Relaxed point defects in HfTi5N5 (C2/m)

Each is one defect in a periodic cell, named by the atoms that it adds and removes. Nearby atoms may have rearranged, and its site needn't be the most stable one. Unless it was free, the lattice is the bulk crystal's, which may come from another functional.

Nb in place of one Hf atom (Hf7N40NbTi40), relaxed in r2SCAN:
88
Lattice="9.5902 0 -0.0013 1.9246 8.6274 -5.728 -1.9246 8.6274 5.728" pbc="T T T"
Ti 4.738 8.629 -4.823
N 9.582 8.629 -4.755
Ti 2.971 6.488 -3.826
N 7.683 6.473 -3.781
N 2.887 8.629 -3.784
Ti 7.787 8.629 -3.818
Ti 2.971 10.77 -3.826
N 7.683 10.785 -3.781
Ti 0.965 4.315 -2.863
Ti 5.757 6.471 -2.863
Ti 0.973 8.629 -2.885
Ti 5.757 10.787 -2.863
Ti 3.744 4.313 -1.913
N 8.631 4.314 -1.947
N 3.836 6.47 -1.95
Ti 8.539 6.478 -1.914
Ti 3.739 8.629 -1.918
N 8.636 8.629 -1.947
N 3.837 10.788 -1.95
Ti 8.539 10.78 -1.914
Ti 3.744 12.945 -1.913
N 8.631 12.944 -1.948
N 6.743 2.152 -0.972
N 1.943 4.314 -0.976
N 6.738 6.472 -0.976
N 1.942 8.629 -0.977
N 6.738 10.786 -0.976
N 1.943 12.944 -0.976
N 6.743 15.106 -0.972
Ti 1.951 2.149 -0.916
Ti 6.76 4.313 -0.918
Ti 1.967 6.474 -0.917
Ti 6.755 8.629 -0.92
Ti 1.967 10.784 -0.917
Ti 6.76 12.945 -0.918
Ti 1.951 15.11 -0.916
Nb 0.003 0.002 0.001
N 4.798 0.002 0
N 0.003 2.154 0.001
Hf 4.798 2.154 0
Hf 0.003 4.31 0.001
N 4.798 4.314 0
N 0.003 6.468 0.001
Hf 4.798 6.47 0
Hf 0.003 8.629 0.001
N 4.798 8.629 0
N 0.003 10.79 0.001
Hf 4.798 10.788 0
Hf 0.003 12.947 0.001
N 4.798 12.944 0
N 0.003 15.105 0.001
Hf 4.798 15.104 0
Ti 7.645 2.149 0.917
Ti 2.836 4.313 0.918
Ti 7.629 6.474 0.918
Ti 2.841 8.629 0.921
Ti 7.629 10.784 0.918
Ti 2.836 12.945 0.918
Ti 7.645 15.11 0.917
N 2.853 2.152 0.973
N 7.652 4.314 0.977
N 2.858 6.472 0.977
N 7.654 8.629 0.978
N 2.858 10.786 0.977
N 7.653 12.944 0.977
N 2.853 15.106 0.973
N 0.964 4.314 1.948
Ti 5.852 4.313 1.913
Ti 1.056 6.478 1.915
N 0.96 8.629 1.948
Ti 5.857 8.629 1.919
Ti 1.056 10.78 1.915
N 0.964 12.944 1.948
Ti 5.852 12.945 1.913
N 5.759 6.47 1.95
N 5.759 10.788 1.95
Ti -0.959 4.315 2.865
Ti 3.839 6.471 2.864
Ti -0.968 8.629 2.887
Ti 3.839 10.787 2.864
N 1.912 6.473 3.782
Ti 6.625 6.488 3.826
Ti 1.809 8.629 3.819
N 6.709 8.629 3.785
N 1.912 10.785 3.782
Ti 6.625 10.77 3.826
N 0.014 8.629 4.756
Ti 4.858 8.629 4.824

Nb in place of one Ti atom (Hf8N40NbTi39), relaxed in r2SCAN:
88
Lattice="9.5902 0 -0.0013 1.9246 8.6274 -5.728 -1.9246 8.6274 5.728" pbc="T T T"
Ti 4.76 8.627 -4.809
N 9.551 8.627 -4.797
Ti 2.967 6.467 -3.813
N 7.679 6.471 -3.783
N 2.936 8.627 -3.801
Ti 7.761 8.627 -3.827
Ti 2.967 10.788 -3.813
N 7.679 10.784 -3.783
Ti 5.757 6.461 -2.865
Nb 0.962 8.627 -2.864
Ti 5.757 10.794 -2.865
Ti 3.741 4.313 -1.912
N 8.631 4.312 -1.948
N 3.836 6.471 -1.947
Ti 8.548 6.467 -1.916
Ti 3.754 8.627 -1.902
N 8.578 8.627 -1.928
N 3.836 10.784 -1.947
Ti 8.548 10.788 -1.916
Ti 3.741 12.942 -1.912
N 8.631 12.943 -1.948
N 6.738 2.157 -0.976
N 1.94 4.312 -0.976
N 6.736 6.472 -0.978
N 6.736 10.783 -0.978
N 1.94 12.942 -0.976
N 6.738 15.098 -0.976
Ti 1.964 2.158 -0.919
Ti 6.758 4.315 -0.92
Ti 1.958 6.469 -0.928
N 1.963 8.627 -0.933
Ti 6.754 8.627 -0.92
Ti 1.958 10.786 -0.928
Ti 6.758 12.94 -0.92
Ti 1.964 15.097 -0.919
N 0.001 2.156 -0.003
Hf 4.797 2.16 -0.003
Hf 0 4.314 0
N 4.795 4.314 -0.001
N -0.001 6.472 0.003
Hf 4.793 6.467 0.002
N 4.798 8.627 0.003
Hf 9.586 8.627 0.008
N -0.001 10.783 0.003
Hf 4.793 10.787 0.002
Hf 0 12.941 0
N 4.795 12.941 -0.001
N 0.001 15.099 -0.003
Hf 4.797 15.095 -0.003
Ti 7.632 2.158 0.926
Ti 2.832 4.313 0.919
Ti 7.626 6.469 0.918
Ti 2.833 8.627 0.925
Ti 7.626 10.785 0.918
Ti 2.832 12.942 0.919
Ti 7.632 15.096 0.926
N 2.854 2.156 0.976
N 7.65 4.315 0.975
N 2.853 6.471 0.975
N 7.648 8.627 0.977
N 2.853 10.784 0.975
N 7.65 12.94 0.975
N 2.854 15.099 0.976
N 0.959 4.316 1.947
Ti 5.849 4.314 1.911
Ti 1.055 6.468 1.914
N 5.754 6.472 1.947
Ti 5.846 8.627 1.909
Ti 1.055 10.787 1.914
N 5.754 10.783 1.947
N 0.959 12.939 1.947
Ti 5.849 12.941 1.911
N 0.959 8.627 1.951
Ti -0.962 4.321 2.864
Ti 3.833 6.466 2.863
Ti -0.962 8.627 2.864
Ti 3.833 10.789 2.863
Ti -0.962 12.934 2.864
N 1.912 6.472 3.78
Ti 6.611 6.468 3.813
Ti 1.82 8.627 3.817
N 6.707 8.627 3.776
N 1.912 10.783 3.78
Ti 6.611 10.787 3.813
N 0.018 8.627 4.75
Ti 4.833 8.627 4.802
Hf -1.92 8.627 5.719
N 2.868 8.627 5.724

Nb in place of one N atom (Hf8N39NbTi40), relaxed in r2SCAN:
88
Lattice="9.5902 0 -0.0013 1.9246 8.6274 -5.728 -1.9246 8.6274 5.728" pbc="T T T"
N 6.713 8.653 -5.693
Ti 4.734 8.667 -4.78
N 9.569 8.665 -4.714
Ti 2.969 6.517 -3.781
Ti 7.779 8.651 -3.774
N 7.678 6.504 -3.748
N 2.877 8.661 -3.747
Ti 2.997 10.817 -3.713
N 7.669 10.812 -3.741
Ti 5.747 6.508 -2.832
Ti 0.957 8.703 -2.842
Ti 5.767 10.797 -2.82
Ti 3.741 4.349 -1.884
N 8.611 4.352 -1.922
N 3.818 6.499 -1.914
Ti 8.524 6.473 -1.885
N 8.626 8.647 -1.902
Ti 3.724 8.659 -1.886
N 3.837 10.808 -1.899
Ti 8.537 10.821 -1.873
Ti 3.747 12.956 -1.88
N 8.622 12.968 -1.907
N 6.718 6.495 -0.97
N 6.719 10.808 -0.97
Nb 2.02 2.246 -0.876
N 6.691 2.181 -0.932
Ti 6.745 4.321 -0.886
N 1.944 4.404 -0.948
Ti 1.952 6.489 -0.885
N 1.924 8.649 -0.94
Ti 6.742 8.652 -0.897
Ti 1.942 10.813 -0.87
N 1.939 12.961 -0.931
Ti 6.733 12.975 -0.896
N 6.707 15.14 -0.933
Ti 1.982 15.062 -0.828
Hf -0.009 0.063 0.026
Hf 4.8 2.178 0.046
N 4.785 4.341 0.035
Hf 9.578 4.306 0.032
N 9.6 6.449 -0.034
Hf 4.788 6.499 0.023
Hf -0.015 8.642 0.047
N 4.788 8.649 0.033
Hf 4.786 10.807 0.026
N 9.598 10.823 -0.028
Hf -0.011 12.978 0.038
N 4.787 12.971 0.03
Hf 4.79 15.13 0.04
N -0.025 15.146 0.099
Ti 2.824 4.321 0.949
Ti 7.596 6.42 0.902
Ti 2.834 8.648 0.944
Ti 7.599 10.876 0.887
Ti 7.563 2.187 0.998
N 7.63 4.322 1.004
N 2.869 6.491 0.994
N 7.651 8.647 1.038
N 2.865 10.803 0.999
Ti 2.841 12.968 0.962
N 7.63 12.99 1
N 2.859 15.138 1.042
Ti 7.622 15.142 0.952
N 2.895 2.168 1.098
Ti 5.837 4.34 1.944
Ti 1.086 6.403 1.93
Ti 1.079 10.879 1.927
Ti 5.821 12.977 1.942
N 0.962 4.318 1.984
N 5.713 6.465 1.971
N 0.91 8.623 2.001
Ti 5.85 8.646 1.959
N 5.699 10.837 1.956
N 0.954 12.99 1.976
Ti -0.964 4.394 2.884
Ti 3.824 6.503 2.895
Ti -0.91 7.713 2.913
Ti 8.529 9.641 2.908
Ti 3.825 10.807 2.891
Ti 8.607 12.828 2.904
N 1.938 6.467 3.822
Ti 1.794 8.653 3.839
N 6.743 8.66 3.783
N 1.984 10.834 3.796
Ti 6.512 10.885 3.797
Ti 6.561 6.441 3.861
N 0.001 8.586 4.744
Ti 4.834 8.674 4.856
